Relaxed structures from a DFT study of a free-standing (111) film of 5 cation layers cut from polar orthorhombic (Pca21) ZrO2; polar axis c, with 4 H2O taken up on each face and 1 × (H⁺ taken off on the positive face and H⁺ added on the negative face) per 46 Å² cell

They can include metastable forms, forms that only their symmetry keeps from distorting, and reference structures, such as a clean host or a free molecule. Many lattices were held, and may come from another functional. Learned potentials proposed many of the starting structures, and made any amorphous part.

A film (16 H, 48 O and 20 Zr atoms), relaxed in r2SCAN+rVV10:
84
Lattice="7.1749 0 0 3.5716 6.3778 0 0 0 33.1" pbc="T T F"
H 3.826 3.804 6.977
O 3.142 4.422 7.26
H 2.315 3.856 7.427
H 5.692 2.623 7.613
O 5.847 1.686 7.806
H 7.554 2.77 7.756
H 5.662 5.328 7.801
H 8.767 5.912 7.851
H 7.312 0.819 8.118
O 8.294 3.186 8.224
O 5.713 4.525 8.335
O 0.813 0.382 8.696
O 8.781 5.772 8.806
O 3.684 2.665 9.216
Zr 3.608 4.8 9.54
Zr 5.26 1.386 9.82
Zr 1.878 1.86 9.819
Zr 7.183 4.566 9.92
O 6.833 2.608 10.3
O 3.38 0.292 10.36
O 9.149 3.833 10.629
O 5.09 4.718 10.844
O 9.965 6.361 10.971
O 1.611 1.452 11.821
O 4.543 2.099 11.794
O 7.274 4.683 12.124
Zr 3.469 0.454 12.576
Zr 5.396 3.714 12.685
Zr 7.169 0.234 12.839
Zr 8.862 3.397 12.797
O 3.358 4.513 13
O 6.972 2.305 13.39
O 5.46 5.801 13.547
O 5.161 0.188 13.677
O 2.817 2.012 13.973
O 8.202 4.087 14.726
O 5.172 3.457 14.782
O 7.245 0.285 15.116
Zr 7.036 2.463 15.525
Zr 5.236 5.394 15.72
Zr 8.954 5.741 15.66
Zr 3.581 2.274 15.831
O 3.363 0.135 15.883
O 3.364 4.319 16.376
O 5.445 1.444 16.502
O 1.56 2.179 16.623
O 6.438 4.043 16.9
O 4.61 6.072 17.695
O 8.762 5.497 17.77
O 3.641 2.309 18.081
Zr 3.441 4.49 18.529
Zr 1.77 1.374 18.571
Zr 5.229 1.052 18.719
O 6.938 2.14 18.805
Zr 7.144 4.28 18.772
O 6.909 6.332 19.281
O 8.995 3.445 19.443
O 5.164 4.149 19.592
O 9.989 6.079 19.919
O 1.574 1.113 20.688
O 4.54 1.727 20.684
O 7.293 4.403 21.093
Zr 3.361 0.109 21.397
Zr 8.762 2.999 21.617
Zr 5.347 3.424 21.62
O 3.233 4.173 21.772
Zr 10.712 6.339 21.787
O 6.866 2.052 22.154
O 5.337 5.476 22.249
O 8.659 6.301 22.76
O 2.689 1.557 22.895
H 5.106 0.723 23.305
H 3.379 2.051 23.387
O 4.811 3.026 23.693
O 8.537 3.842 23.731
H 8.494 4.822 23.656
H 1.341 0.316 24.04
H 4.24 3.746 23.99
O 0.391 0.142 24.163
H 7.847 3.486 24.337
H 7.224 0.962 24.591
H 5.89 2.749 24.634
O 6.731 2.511 25.2
H 6.507 2.652 26.123

A film (16 H, 48 O and 20 Zr atoms), relaxed in r2SCAN+rVV10:
84
Lattice="7.1749 0 0 3.5716 6.3778 0 0 0 33.2" pbc="T T F"
H 2.952 5.138 7.02
H 4.893 1.787 7.141
H 7.88 3.213 7.547
H 2.304 3.352 7.515
O 3.404 4.408 7.458
O 5.714 1.843 7.644
H 5.84 4.9 7.551
H 5.902 2.852 7.725
O 8.699 2.726 7.761
H 0.618 0.483 7.901
O 6.389 4.264 8.021
O 0.98 0.159 8.735
O 8.743 5.771 8.968
O 3.663 2.564 9.304
Zr 3.44 4.741 9.556
Zr 5.267 1.285 9.841
Zr 1.846 1.76 9.846
Zr 7.199 4.629 9.936
O 6.961 2.503 9.962
O 3.339 0.277 10.501
O 9.063 3.775 10.633
O 5.134 4.573 10.707
O 6.514 0.003 11.025
O 4.685 2.017 11.827
O 1.61 1.481 11.888
O 7.239 4.644 12.178
Zr 3.468 0.459 12.644
Zr 5.361 3.725 12.682
Zr 8.839 3.397 12.839
Zr 7.165 0.257 12.897
O 3.37 4.489 12.948
O 6.968 2.307 13.455
O 5.436 5.81 13.576
O 5.167 0.136 13.721
O 2.859 2.027 14.002
O 5.167 3.472 14.821
O 8.232 4.069 14.785
O 7.236 0.278 15.182
Zr 7.027 2.47 15.576
Zr 8.947 5.739 15.717
Zr 5.23 5.393 15.765
O 3.36 0.134 15.908
Zr 3.579 2.283 15.879
O 3.362 4.319 16.437
O 5.434 1.451 16.551
O 1.559 2.167 16.667
O 6.444 4.05 16.948
O 8.758 5.504 17.828
O 4.616 6.066 17.752
O 3.635 2.31 18.137
Zr 1.765 1.376 18.621
Zr 3.439 4.493 18.587
Zr 5.224 1.057 18.774
Zr 7.14 4.284 18.825
O 6.935 2.142 18.851
O 6.905 6.334 19.337
O 8.989 3.449 19.496
O 5.163 4.146 19.646
O 9.988 6.084 19.974
O 1.571 1.117 20.742
O 4.537 1.729 20.741
O 7.29 4.407 21.149
Zr 3.357 0.112 21.451
Zr 8.758 3.002 21.67
Zr 5.344 3.427 21.676
O 3.229 4.176 21.825
Zr 10.709 6.343 21.843
O 6.862 2.056 22.209
O 5.333 5.478 22.302
O 8.657 6.304 22.816
O 2.684 1.559 22.951
H 5.102 0.726 23.361
H 3.373 2.053 23.444
O 4.805 3.029 23.749
H 8.492 4.826 23.71
O 8.535 3.846 23.786
H 4.234 3.75 24.045
H 1.345 0.349 24.089
O 0.399 0.159 24.217
H 7.844 3.491 24.392
H 7.222 0.973 24.648
H 5.884 2.758 24.692
O 6.726 2.524 25.258
H 6.503 2.67 26.18

A film (16 H, 48 O and 20 Zr atoms), relaxed in r2SCAN+rVV10:
84
Lattice="7.1749 0 0 3.5716 6.3778 0 0 0 33.3" pbc="T T F"
H 3.71 4.191 6.989
O 3.142 4.708 7.562
H 5.827 5.135 7.762
O 5.906 1.999 7.89
H 5.405 2.836 7.858
H 8.875 3.578 7.872
H 0.542 0.413 8.042
H 6.838 2.372 7.957
H 8.913 5.716 8.023
O 8.205 3.135 8.432
O 5.703 4.592 8.545
O 0.677 0.424 8.997
O 8.658 5.843 8.954
O 3.701 2.612 9.345
Zr 3.578 4.781 9.67
Zr 5.293 1.377 10.044
Zr 1.887 1.872 10.004
Zr 7.18 4.583 10.097
O 6.843 2.608 10.487
O 3.387 0.295 10.589
O 9.168 3.826 10.815
O 5.097 4.673 10.985
O 9.946 6.351 11.169
O 1.608 1.455 12.004
O 4.57 2.082 11.959
O 7.275 4.678 12.309
Zr 3.469 0.448 12.761
Zr 5.398 3.721 12.85
Zr 7.169 0.235 13.025
Zr 8.862 3.398 12.981
O 3.367 4.509 13.175
O 6.973 2.305 13.575
O 5.459 5.799 13.722
O 5.165 0.184 13.861
O 2.83 2.015 14.147
O 8.209 4.085 14.91
O 5.176 3.459 14.961
O 7.249 0.284 15.298
Zr 7.036 2.464 15.708
Zr 8.956 5.741 15.841
Zr 5.239 5.391 15.901
Zr 3.584 2.276 16.009
O 3.365 0.135 16.057
O 3.367 4.319 16.56
O 5.446 1.445 16.684
O 1.564 2.177 16.802
O 6.443 4.045 17.083
O 4.615 6.071 17.878
O 8.764 5.499 17.953
O 3.643 2.31 18.263
Zr 3.444 4.492 18.712
Zr 1.773 1.375 18.752
Zr 5.232 1.053 18.902
O 6.941 2.141 18.984
Zr 7.147 4.282 18.955
O 6.912 6.334 19.465
O 8.998 3.447 19.626
O 5.168 4.15 19.775
O 9.992 6.081 20.102
O 1.578 1.116 20.871
O 4.544 1.729 20.869
O 7.297 4.406 21.277
Zr 3.365 0.111 21.582
Zr 8.765 3.001 21.8
Zr 5.351 3.427 21.803
O 3.236 4.176 21.956
Zr 10.716 6.342 21.971
O 6.87 2.055 22.337
O 5.34 5.478 22.433
O 8.663 6.303 22.946
O 2.692 1.559 23.081
H 5.109 0.726 23.491
H 3.382 2.054 23.572
H 8.497 4.824 23.842
O 4.815 3.029 23.877
O 8.54 3.843 23.918
H 1.347 0.335 24.221
H 4.244 3.75 24.173
O 0.399 0.151 24.344
H 7.849 3.488 24.523
H 7.225 0.966 24.776
H 5.891 2.753 24.821
O 6.731 2.515 25.389
H 6.506 2.657 26.311

A film (16 H, 48 O and 20 Zr atoms), relaxed in r2SCAN+rVV10:
84
Lattice="7.1749 0 0 3.5716 6.3778 0 0 0 33.3" pbc="T T F"
H 3.685 4.091 7.023
H 6.386 0.978 7.473
O 3.107 4.64 7.558
H 5.889 4.041 7.724
O 6.065 1.819 7.829
H 8.865 3.576 7.851
H 6.933 2.337 7.963
H 8.859 5.628 8.011
H 5.069 6.195 8.336
O 8.178 3.16 8.419
O 5.769 4.62 8.481
O 0.899 0.324 8.93
O 8.68 5.841 8.942
O 3.686 2.6 9.33
Zr 3.563 4.777 9.652
Zr 5.255 1.397 10.011
Zr 1.879 1.85 9.986
Zr 7.181 4.562 10.066
O 6.866 2.553 10.418
O 3.397 0.277 10.578
O 9.157 3.831 10.797
O 5.108 4.632 10.947
O 9.985 6.36 11.102
O 4.583 2.067 11.938
O 1.616 1.454 11.988
O 7.264 4.656 12.29
Zr 3.467 0.436 12.74
Zr 5.393 3.716 12.829
Zr 7.165 0.231 12.984
Zr 8.862 3.393 12.955
O 3.368 4.506 13.137
O 6.971 2.296 13.55
O 5.452 5.797 13.693
O 5.171 0.164 13.822
O 2.84 2.013 14.121
O 5.176 3.457 14.938
O 8.213 4.076 14.887
O 7.247 0.278 15.271
Zr 7.038 2.458 15.679
Zr 8.959 5.735 15.814
Zr 5.238 5.389 15.874
O 3.368 0.127 16.023
Zr 3.585 2.271 15.985
O 3.367 4.314 16.533
O 5.447 1.438 16.655
O 1.565 2.167 16.774
O 6.444 4.039 17.055
O 4.617 6.065 17.849
O 8.766 5.493 17.924
O 3.645 2.304 18.236
Zr 1.775 1.369 18.725
Zr 3.446 4.485 18.683
Zr 5.234 1.047 18.872
Zr 7.15 4.276 18.924
O 6.943 2.135 18.955
O 6.914 6.327 19.435
O 9 3.44 19.595
O 5.17 4.144 19.744
O 9.995 6.075 20.071
O 1.581 1.109 20.841
O 4.546 1.722 20.837
O 7.3 4.4 21.246
Zr 3.368 0.105 21.552
Zr 8.768 2.995 21.767
Zr 5.354 3.421 21.771
O 3.239 4.17 21.923
Zr 10.719 6.336 21.94
O 6.872 2.048 22.304
O 5.343 5.471 22.401
O 8.666 6.297 22.915
O 2.694 1.553 23.049
H 5.113 0.72 23.459
H 3.385 2.048 23.54
O 4.817 3.021 23.844
H 8.5 4.818 23.81
O 8.543 3.837 23.885
H 4.247 3.742 24.14
H 1.349 0.324 24.188
O 0.401 0.144 24.311
H 7.852 3.481 24.49
H 7.229 0.96 24.743
H 5.894 2.745 24.787
O 6.734 2.507 25.354
H 6.509 2.648 26.277
